Relaxed surfaces of Eu2CdZn (P4/mmm)

Miller indices refer to the conventional cell with roughly a = 3.8 Å, c = 7.8 Å. A slab's termination, or an adsorbate's site, needn't be the most stable one. Unless it was free, the lattice is the bulk crystal's, which may come from another functional.

A (205) slab (18 Cd, 36 Eu and 18 Zn atoms), relaxed in r2SCAN+rVV10 with the first 24 atoms held:
72
Lattice="7.5643 0 0 3.7821 24.1935 0 0 0 25.6928" pbc="T T F"
Cd 1.891 6.184 11.269
Cd 5.673 6.184 11.269
Eu 3.782 8.909 11.651
Eu 7.564 8.909 11.651
Zn 1.891 11.494 11.858
Zn 5.673 11.494 11.858
Eu 3.782 14.078 12.065
Eu 7.564 14.078 12.065
Cd 5.673 16.803 12.448
Cd 9.455 16.803 12.448
Eu 3.782 19.528 12.831
Eu 7.564 19.528 12.831
Zn 5.673 22.112 13.038
Zn 9.455 22.112 13.038
Eu 3.782 0.503 13.245
Eu 7.564 0.503 13.245
Cd 1.891 3.228 13.628
Cd 5.673 3.228 13.628
Eu 3.782 5.953 14.01
Eu 7.564 5.953 14.01
Zn 1.891 8.537 14.217
Zn 5.673 8.537 14.217
Eu 3.782 11.122 14.424
Eu 7.564 11.122 14.424
Cd 5.673 22.364 7.981
Cd 9.455 22.364 7.981
Eu 3.782 1.164 8.109
Eu 7.564 1.164 8.109
Zn 1.891 3.738 8.534
Zn 5.673 3.738 8.534
Eu 3.782 6.352 8.535
Eu 7.564 6.352 8.535
Cd 1.891 9.115 9.013
Cd 5.673 9.115 9.013
Eu 3.782 11.912 9.282
Eu 7.564 11.912 9.282
Zn 5.673 14.502 9.695
Zn 9.455 14.502 9.695
Eu 3.782 17.079 9.714
Eu 7.564 17.079 9.714
Cd 5.673 19.914 9.99
Cd 9.455 19.914 9.99
Eu 3.782 22.543 10.558
Eu 7.564 22.543 10.558
Zn 1.891 0.94 10.667
Zn 5.673 0.94 10.667
Eu 3.782 3.456 10.928
Eu 7.564 3.456 10.928
Cd 5.673 13.821 14.894
Cd 9.455 13.821 14.894
Eu 3.782 16.552 15.098
Eu 7.564 16.552 15.098
Zn 5.673 19.141 15.462
Zn 9.455 19.141 15.462
Eu 3.782 21.71 15.635
Eu 7.564 21.71 15.635
Cd 1.891 0.292 15.874
Cd 5.673 0.292 15.874
Eu 3.782 3.012 16.377
Eu 7.564 3.012 16.377
Zn 1.891 5.559 16.38
Zn 5.673 5.559 16.38
Eu 3.782 8.115 16.802
Eu 7.564 8.115 16.802
Cd 1.891 10.868 17.048
Cd 5.673 10.868 17.048
Zn 5.673 16.099 17.458
Zn 9.455 16.099 17.458
Eu 3.782 13.584 17.6
Eu 7.564 13.584 17.6
Eu 3.782 18.563 17.936
Eu 7.564 18.563 17.936

A (214) slab (18 Cd, 36 Eu and 18 Zn atoms), relaxed in r2SCAN+rVV10:
72
Lattice="10.6839 0 0 5.3556 16.044 0 0 0 26.7936" pbc="T T F"
Cd 9.248 5.049 8.05
Eu 9.926 14.607 8.124
Eu 6.372 6.551 8.275
Eu 12.246 6.481 8.438
Zn 7.165 13.382 8.402
Eu 14.848 14.473 8.509
Cd 9.296 8.309 9.031
Cd 6.892 0.602 9.184
Eu 6.484 10.379 9.221
Zn 7.099 16.003 9.154
Eu 3.891 2.394 9.315
Zn 4.009 8.369 9.303
Eu 9.791 2.145 9.545
Eu 12.146 10.308 9.566
Cd 6.877 3.789 10.035
Cd 9.258 12.051 10.091
Zn 1.416 4.095 10.511
Zn 4.068 12.001 10.481
Eu 3.989 5.825 11.02
Eu 12.146 13.812 11.029
Eu 9.438 5.791 11.065
Eu 6.526 13.858 11.184
Cd 9.386 15.683 11.216
Cd 6.67 7.787 11.346
Zn 12.059 7.584 11.381
Zn 14.658 15.676 11.494
Eu 1.274 1.336 12.103
Eu 9.47 9.367 12.129
Eu 3.868 9.402 12.183
Eu 6.735 1.324 12.256
Cd 6.661 10.973 12.465
Cd 3.957 3.051 12.597
Zn 9.38 3.05 12.633
Zn 12.021 11.154 12.704
Eu 6.726 4.88 13.29
Eu 9.424 12.904 13.323
Eu 11.937 4.94 13.505
Eu 14.595 12.959 13.471
Zn 11.998 14.709 14.092
Cd 4.022 6.768 14.198
Zn 9.283 6.769 14.162
Cd 6.674 14.89 14.328
Eu 11.928 8.495 14.539
Eu 4.111 0.418 14.611
Eu 9.193 0.452 14.666
Eu 6.705 8.483 14.691
Zn 9.36 10.187 15.3
Cd 1.31 2.033 15.447
Zn 6.604 2.235 15.414
Cd 3.949 10.181 15.579
Eu 6.808 12.005 15.609
Eu 9.226 4.028 15.73
Eu 3.99 3.995 15.775
Eu 11.872 12.051 15.766
Zn 6.563 5.724 16.283
Zn 9.266 13.862 16.313
Cd 14.759 13.812 16.704
Cd 11.786 6.031 16.76
Eu 8.871 7.674 17.25
Eu 11.872 15.555 17.229
Zn 3.969 1.45 17.492
Eu 4.089 7.426 17.479
Cd 11.77 9.217 17.611
Zn 6.235 9.861 17.64
Eu 6.849 15.484 17.572
Cd 9.366 1.511 17.765
Eu 9.169 11.39 18.286
Eu 6.416 3.339 18.357
Zn 6.168 12.481 18.391
Eu 1.607 3.268 18.519
Cd 9.414 4.77 18.746
Eu 14.092 11.257 18.671

A (205) slab (18 Cd, 36 Eu and 18 Zn atoms), relaxed in r2SCAN+rVV10:
72
Lattice="7.5643 0 0 3.7821 24.1935 0 0 0 26.0756" pbc="T T F"
Cd 5.674 19.643 7.98
Eu 3.826 22.69 8.304
Eu 7.522 22.689 8.303
Eu 3.79 3.457 8.475
Eu 7.558 3.457 8.474
Zn 5.674 0.938 8.846
Zn 1.891 0.976 8.862
Cd 1.89 6.2 9.074
Cd 5.674 6.204 9.064
Eu 3.783 9.003 9.199
Eu 7.564 9.003 9.198
Eu 3.798 14.077 9.41
Eu 7.55 14.076 9.411
Zn 5.673 11.542 9.738
Zn 1.892 11.551 9.734
Cd 5.673 17 9.811
Cd 9.456 16.831 9.997
Eu 3.74 19.629 10.553
Eu 7.608 19.628 10.553
Zn 9.456 22.197 10.769
Zn 5.674 22.174 10.877
Cd 1.891 3.263 11.129
Cd 5.674 3.252 11.14
Eu 3.777 0.521 11.236
Eu 7.57 0.521 11.237
Eu 3.784 5.938 11.692
Eu 7.562 5.938 11.692
Zn 1.891 8.52 11.708
Zn 5.674 8.529 11.706
Eu 3.776 11.075 12.122
Eu 7.571 11.076 12.121
Cd 5.673 13.816 12.069
Cd 9.456 13.86 12.062
Eu 3.818 16.557 12.636
Eu 7.529 16.557 12.636
Zn 5.674 19.186 12.982
Zn 9.456 19.125 13.094
Eu 3.747 21.755 13.44
Eu 7.601 21.755 13.44
Cd 1.892 0.258 14.013
Cd 5.673 0.302 14.007
Eu 3.776 3.043 13.953
Eu 7.571 3.042 13.954
Zn 1.891 5.598 14.367
Zn 5.674 5.589 14.369
Eu 3.784 8.18 14.383
Eu 7.562 8.18 14.383
Eu 3.777 13.597 14.839
Eu 7.57 13.597 14.839
Cd 1.891 10.855 14.946
Cd 5.674 10.866 14.935
Zn 9.456 16.138 15.198
Zn 5.673 16.115 15.307
Eu 3.826 18.683 15.523
Eu 7.522 18.683 15.522
Cd 5.674 21.481 16.078
Zn 1.892 2.567 16.342
Zn 5.673 2.576 16.338
Cd 9.455 21.312 16.264
Eu 3.798 0.042 16.666
Eu 7.55 0.042 16.664
Eu 3.783 5.116 16.877
Eu 7.564 5.115 16.878
Cd 1.89 7.918 17.002
Cd 5.674 7.914 17.012
Zn 9.456 13.142 17.214
Zn 5.674 13.18 17.23
Eu 3.79 10.661 17.6
Eu 7.558 10.662 17.602
Eu 3.739 15.622 17.773
Eu 7.608 15.622 17.772
Cd 9.456 18.669 18.095

A (104) slab (14 Cd, 28 Eu and 14 Zn atoms), relaxed in r2SCAN+rVV10:
56
Lattice="7.5643 0 0 0 16.9057 0 0 0 27.0745" pbc="T T F"
Eu 0 1.016 7.842
Eu 3.782 1.016 7.842
Cd 1.891 11.41 8.636
Cd 5.673 11.41 8.636
Zn 1.891 3.39 8.78
Zn 5.673 3.39 8.78
Eu 0 5.908 9.109
Eu 3.782 5.908 9.109
Eu 0 14.317 9.464
Eu 3.782 14.317 9.464
Cd 1.891 8.633 9.974
Cd 5.673 8.633 9.974
Zn 1.891 16.822 10.133
Zn 5.673 16.822 10.133
Eu 0 2.418 10.992
Eu 3.782 2.418 10.992
Eu 0 11.083 11.214
Eu 3.782 11.083 11.214
Cd 1.891 5.051 11.723
Cd 5.673 5.051 11.723
Zn 1.891 13.518 11.984
Zn 5.673 13.518 11.984
Eu 0 7.641 12.62
Eu 3.782 7.641 12.62
Eu 0 15.961 12.634
Eu 3.782 15.961 12.634
Cd 1.891 1.675 13.537
Cd 5.673 1.675 13.537
Zn 1.891 10.128 13.537
Zn 5.673 10.128 13.537
Eu 0 4.295 14.441
Eu 3.782 4.295 14.441
Eu 0 12.615 14.455
Eu 3.782 12.615 14.455
Zn 1.891 6.738 15.09
Zn 5.673 6.738 15.09
Cd 1.891 15.205 15.352
Cd 5.673 15.205 15.352
Eu 0 9.173 15.861
Eu 3.782 9.173 15.861
Eu 0 0.932 16.082
Eu 3.782 0.932 16.082
Zn 1.891 3.433 16.941
Zn 5.673 3.433 16.941
Cd 1.891 11.623 17.1
Cd 5.673 11.623 17.1
Eu 0 5.939 17.61
Eu 3.782 5.939 17.61
Eu 0 14.348 17.966
Eu 3.782 14.348 17.966
Zn 1.891 16.866 18.295
Zn 5.673 16.866 18.295
Cd 1.891 8.846 18.438
Cd 5.673 8.846 18.438
Eu 0 2.334 19.232
Eu 3.782 2.334 19.232

A (221) slab (16 Cd, 32 Eu and 16 Zn atoms), relaxed in r2SCAN+rVV10 with the first 22 atoms held:
64
Lattice="5.3488 0 0 0 30.6506 0 0 0 25.9934" pbc="T T F"
Eu 0 4.528 11.331
Eu 2.674 19.853 11.331
Cd 2.674 6.496 11.68
Cd 0 21.821 11.68
Eu 0 8.464 12.029
Eu 2.674 23.789 12.029
Zn 2.674 10.211 12.338
Zn 0 25.536 12.338
Eu 0 11.957 12.648
Eu 2.674 27.282 12.648
Cd 2.674 13.925 12.997
Cd 0 29.25 12.997
Eu 2.674 0.568 13.345
Eu 0 15.893 13.345
Zn 0 2.315 13.655
Zn 2.674 17.64 13.655
Eu 2.674 4.061 13.965
Eu 0 19.386 13.965
Cd 0 6.029 14.313
Cd 2.674 21.354 14.313
Eu 2.674 7.997 14.662
Eu 0 23.323 14.662
Eu 2.674 1.519 7.989
Cd 0 30.242 7.999
Eu 0 16.666 8.091
Zn 0 3.207 8.534
Zn 2.674 18.499 8.556
Eu 2.674 5.052 8.658
Eu 0 20.289 8.655
Cd 0 6.961 9.167
Cd 2.674 22.226 9.168
Eu 2.674 8.939 9.387
Eu 0 24.209 9.352
Zn 0 10.686 9.857
Eu 2.674 12.525 9.932
Zn 2.674 25.994 9.851
Eu 0 27.722 10.046
Cd 2.674 29.666 10.145
Cd 0 14.375 10.443
Eu 0 1.02 10.745
Eu 2.674 16.341 10.761
Zn 2.674 2.823 10.927
Zn 0 18.125 10.963
Zn 2.674 25.051 15.03
Zn 0 9.702 15.066
Eu 2.674 11.505 15.248
Eu 0 26.835 15.232
Cd 2.674 28.801 15.55
Cd 0 13.51 15.848
Eu 2.674 15.454 15.948
Eu 0 0.001 16.06
Zn 2.674 1.84 16.137
Zn 0 17.182 16.142
Eu 0 3.586 16.606
Eu 2.674 18.966 16.642
Cd 2.674 5.564 16.826
Cd 0 20.95 16.825
Eu 0 7.474 17.335
Eu 2.674 22.887 17.338
Zn 0 24.677 17.437
Zn 2.674 9.318 17.459
Eu 2.674 26.51 17.903
Eu 0 11.006 18.003
Cd 2.674 12.933 17.994

A (221) slab (16 Cd, 32 Eu and 16 Zn atoms), relaxed in r2SCAN+rVV10 with the first 24 atoms held:
64
Lattice="5.3488 0 0 0 30.6506 0 0 0 25.6446" pbc="T T F"
Zn 0 3.248 11.022
Zn 2.674 18.573 11.022
Eu 2.674 4.994 11.331
Eu 0 20.32 11.331
Cd 0 6.963 11.68
Cd 2.674 22.288 11.68
Eu 2.674 8.931 12.029
Eu 0 24.256 12.029
Zn 0 10.677 12.338
Zn 2.674 26.003 12.338
Eu 2.674 12.424 12.648
Eu 0 27.749 12.648
Cd 0 14.392 12.997
Cd 2.674 29.717 12.997
Eu 0 1.035 13.345
Eu 2.674 16.36 13.345
Zn 2.674 2.781 13.655
Zn 0 18.107 13.655
Eu 0 4.528 13.965
Eu 2.674 19.853 13.965
Cd 2.674 6.496 14.313
Cd 0 21.821 14.313
Eu 0 8.464 14.662
Eu 2.674 23.789 14.662
Cd 2.674 0.055 8.003
Eu 0 1.976 8.023
Cd 0 15.381 8.003
Eu 2.674 17.302 8.023
Zn 2.674 3.666 8.534
Zn 0 18.991 8.534
Eu 0 5.483 8.691
Eu 2.674 20.808 8.691
Cd 2.674 7.401 9.171
Cd 0 22.726 9.171
Eu 0 9.37 9.358
Eu 2.674 24.695 9.358
Zn 2.674 11.14 9.852
Zn 0 26.466 9.852
Eu 0 12.865 10.049
Eu 2.674 28.191 10.049
Cd 2.674 14.799 10.158
Cd 0 30.124 10.158
Eu 2.674 1.482 10.753
Eu 0 16.807 10.753
Zn 2.674 10.192 15.032
Zn 0 25.517 15.032
Eu 0 11.979 15.234
Eu 2.674 27.304 15.234
Cd 2.674 13.943 15.552
Cd 0 29.268 15.552
Eu 2.674 0.476 16.061
Zn 0 2.313 16.142
Eu 0 15.801 16.061
Zn 2.674 17.638 16.142
Eu 2.674 4.078 16.615
Eu 0 19.403 16.615
Cd 0 6.074 16.827
Cd 2.674 21.4 16.827
Eu 2.674 8.021 17.334
Eu 0 23.347 17.334
Zn 0 9.82 17.438
Zn 2.674 25.145 17.438
Eu 2.674 11.647 17.903
Eu 0 26.972 17.903

A (203) slab (14 Cd, 28 Eu and 14 Zn atoms), relaxed in r2SCAN+rVV10 with the first 20 atoms held:
56
Lattice="7.5643 0 0 3.7821 18.88 0 0 0 25.73" pbc="T T F"
Eu 3.782 12.736 11.063
Eu 7.564 12.736 11.063
Zn 5.673 10.182 11.509
Zn 9.455 10.182 11.509
Eu 3.782 7.628 11.954
Eu 7.564 7.628 11.954
Cd 1.891 4.894 12.264
Cd 5.673 4.894 12.264
Eu 3.782 2.16 12.575
Eu 7.564 2.16 12.575
Zn 5.673 18.486 13.02
Zn 9.455 18.486 13.02
Eu 3.782 15.932 13.466
Eu 7.564 15.932 13.466
Cd 5.673 13.198 13.776
Cd 9.455 13.198 13.776
Eu 3.782 10.463 14.086
Eu 7.564 10.463 14.086
Zn 1.891 7.909 14.532
Zn 5.673 7.909 14.532
Cd 5.673 18.425 7.946
Cd 9.455 18.425 7.946
Eu 3.782 15.307 8.057
Eu 7.564 15.307 8.057
Zn 5.673 12.752 8.642
Zn 9.455 12.752 8.642
Eu 3.782 10.029 8.896
Eu 7.564 10.029 8.896
Cd 1.891 7.229 9.34
Cd 5.673 7.229 9.34
Eu 3.782 4.396 9.54
Eu 7.564 4.396 9.54
Zn 1.891 1.778 10.018
Zn 5.673 1.778 10.018
Eu 3.782 18.168 10.518
Eu 7.564 18.168 10.518
Cd 5.673 15.428 10.745
Cd 9.455 15.428 10.745
Eu 3.782 5.35 14.894
Eu 7.564 5.35 14.894
Cd 1.891 2.584 15.339
Cd 5.673 2.584 15.339
Eu 3.782 18.726 15.663
Eu 7.564 18.726 15.663
Zn 5.673 16.097 15.856
Zn 9.455 16.097 15.856
Eu 3.782 13.625 16.497
Eu 7.564 13.625 16.497
Cd 5.673 10.857 16.694
Cd 9.455 10.857 16.694
Eu 3.782 8.115 17.126
Eu 7.564 8.115 17.126
Zn 1.891 5.562 17.292
Zn 5.673 5.562 17.292
Eu 3.782 3.192 17.958
Eu 7.564 3.192 17.958

A (001) slab (4 Cd, 8 Eu and 4 Zn atoms), relaxed in r2SCAN+rVV10 with the first 8 atoms held:
16
Lattice="5.3488 0 0 0 5.3488 0 0 0 28.5513" pbc="T T F"
Zn 2.674 0 11.503
Zn 0 2.674 11.503
Eu 0 0 13.276
Eu 2.674 2.674 13.276
Cd 2.674 0 15.275
Cd 0 2.674 15.275
Eu 0 0 17.274
Eu 2.674 2.674 17.274
Cd 2.674 0 7.738
Cd 0 2.674 7.738
Eu 0 0 9.719
Eu 2.674 2.674 9.719
Zn 2.674 0 19.089
Zn 0 2.674 19.089
Eu 0 0 20.764
Eu 2.674 2.674 20.764

A (100) slab (6 Cd, 12 Eu and 6 Zn atoms), relaxed in r2SCAN+rVV10 with the first 8 atoms held:
24
Lattice="7.5643 0 0 0 7.5451 0 0 0 24.9154" pbc="T T F"
Cd 1.891 0 11.512
Cd 5.673 0 11.512
Zn 1.891 3.773 11.512
Zn 5.673 3.773 11.512
Eu 0 1.999 13.403
Eu 3.782 1.999 13.403
Eu 0 5.546 13.403
Eu 3.782 5.546 13.403
Cd 1.891 0 7.675
Cd 5.673 0 7.675
Zn 1.891 3.773 7.812
Zn 5.673 3.773 7.812
Eu 0 1.975 9.598
Eu 3.782 1.975 9.598
Eu 0 5.57 9.598
Eu 3.782 5.57 9.598
Cd 1.891 0 15.283
Cd 5.673 0 15.283
Zn 1.891 3.773 15.348
Zn 5.673 3.773 15.348
Eu 0 1.956 17.138
Eu 3.782 1.956 17.138
Eu 0 5.59 17.138
Eu 3.782 5.59 17.138

A (103) slab (10 Cd, 20 Eu and 10 Zn atoms), relaxed in r2SCAN+rVV10 with the first 14 atoms held:
40
Lattice="7.5643 0 0 3.7821 13.6261 0 0 0 25.314" pbc="T T F"
Zn 1.891 0.514 10.871
Zn 5.673 0.514 10.871
Eu 3.782 3.071 11.301
Eu 7.564 3.071 11.301
Cd 1.891 5.753 11.919
Cd 5.673 5.753 11.919
Eu 3.782 8.434 12.536
Eu 7.564 8.434 12.536
Zn 5.673 10.991 12.966
Zn 9.455 10.991 12.966
Eu 3.782 13.548 13.396
Eu 7.564 13.548 13.396
Cd 1.891 2.603 14.013
Cd 5.673 2.603 14.013
Cd 5.673 11.671 7.943
Cd 9.455 11.671 7.943
Eu 3.782 1.013 8.344
Eu 7.564 1.013 8.344
Zn 1.891 3.584 8.94
Zn 5.673 3.584 8.94
Eu 3.782 6.201 9.207
Eu 7.564 6.201 9.207
Cd 5.673 9.014 9.721
Cd 9.455 9.014 9.721
Eu 3.782 11.589 10.522
Eu 7.564 11.589 10.522
Eu 3.782 5.291 14.537
Eu 7.564 5.291 14.537
Zn 5.673 7.835 15.127
Zn 9.455 7.835 15.127
Eu 3.782 10.376 15.517
Eu 7.564 10.376 15.517
Cd 5.673 13.109 15.991
Cd 9.455 13.109 15.991
Eu 3.782 2.15 16.725
Eu 7.564 2.15 16.725
Zn 1.891 4.659 16.849
Zn 5.673 4.659 16.849
Eu 3.782 7.064 17.538
Eu 7.564 7.064 17.538

A (105) slab (16 Cd, 32 Eu and 16 Zn atoms), relaxed in r2SCAN+rVV10 with the first 28 atoms held:
64
Lattice="7.5643 0 0 3.7821 20.3603 0 0 0 28.32" pbc="T T F"
Cd 1.891 8.065 11.935
Cd 5.673 8.065 11.935
Eu 3.782 2.055 12.181
Eu 7.564 2.055 12.181
Zn 5.673 16.489 12.636
Zn 9.455 16.489 12.636
Eu 3.782 10.562 13.09
Eu 7.564 10.562 13.09
Cd 1.891 4.552 13.336
Cd 5.673 4.552 13.336
Eu 3.782 18.903 13.582
Eu 7.564 18.903 13.582
Zn 5.673 12.976 14.037
Zn 9.455 12.976 14.037
Eu 3.782 7.05 14.492
Eu 7.564 7.05 14.492
Cd 1.891 1.04 14.738
Cd 5.673 1.04 14.738
Eu 3.782 15.39 14.984
Eu 7.564 15.39 14.984
Zn 1.891 9.463 15.439
Zn 5.673 9.463 15.439
Eu 3.782 3.537 15.894
Eu 7.564 3.537 15.894
Cd 5.673 17.887 16.139
Cd 9.455 17.887 16.139
Eu 3.782 11.877 16.385
Eu 7.564 11.877 16.385
Cd 5.673 18.277 7.888
Cd 9.455 18.277 7.888
Eu 3.782 0.689 8.848
Eu 7.564 0.689 8.848
Cd 5.673 15.298 9.086
Cd 9.455 15.298 9.086
Zn 1.891 3.042 9.99
Zn 5.673 3.042 9.99
Eu 3.782 17.629 10.397
Eu 7.564 17.629 10.397
Cd 5.673 11.455 10.546
Cd 9.455 11.455 10.546
Eu 3.782 5.532 10.742
Eu 7.564 5.532 10.742
Zn 5.673 20.07 11.243
Zn 9.455 20.07 11.243
Eu 3.782 14.037 11.611
Eu 7.564 14.037 11.611
Zn 1.891 5.954 16.9
Zn 5.673 5.954 16.9
Eu 3.782 0.047 17.175
Eu 7.564 0.047 17.175
Cd 5.673 14.425 17.429
Cd 9.455 14.425 17.429
Eu 3.782 8.338 17.753
Eu 7.564 8.338 17.753
Zn 1.891 2.392 18.285
Zn 5.673 2.392 18.285
Eu 3.782 16.857 18.717
Eu 7.564 16.857 18.717
Eu 3.782 4.768 19.151
Eu 7.564 4.768 19.151
Zn 5.673 19.28 19.295
Zn 9.455 19.28 19.295
Eu 3.782 1.129 20.48
Eu 7.564 1.129 20.48
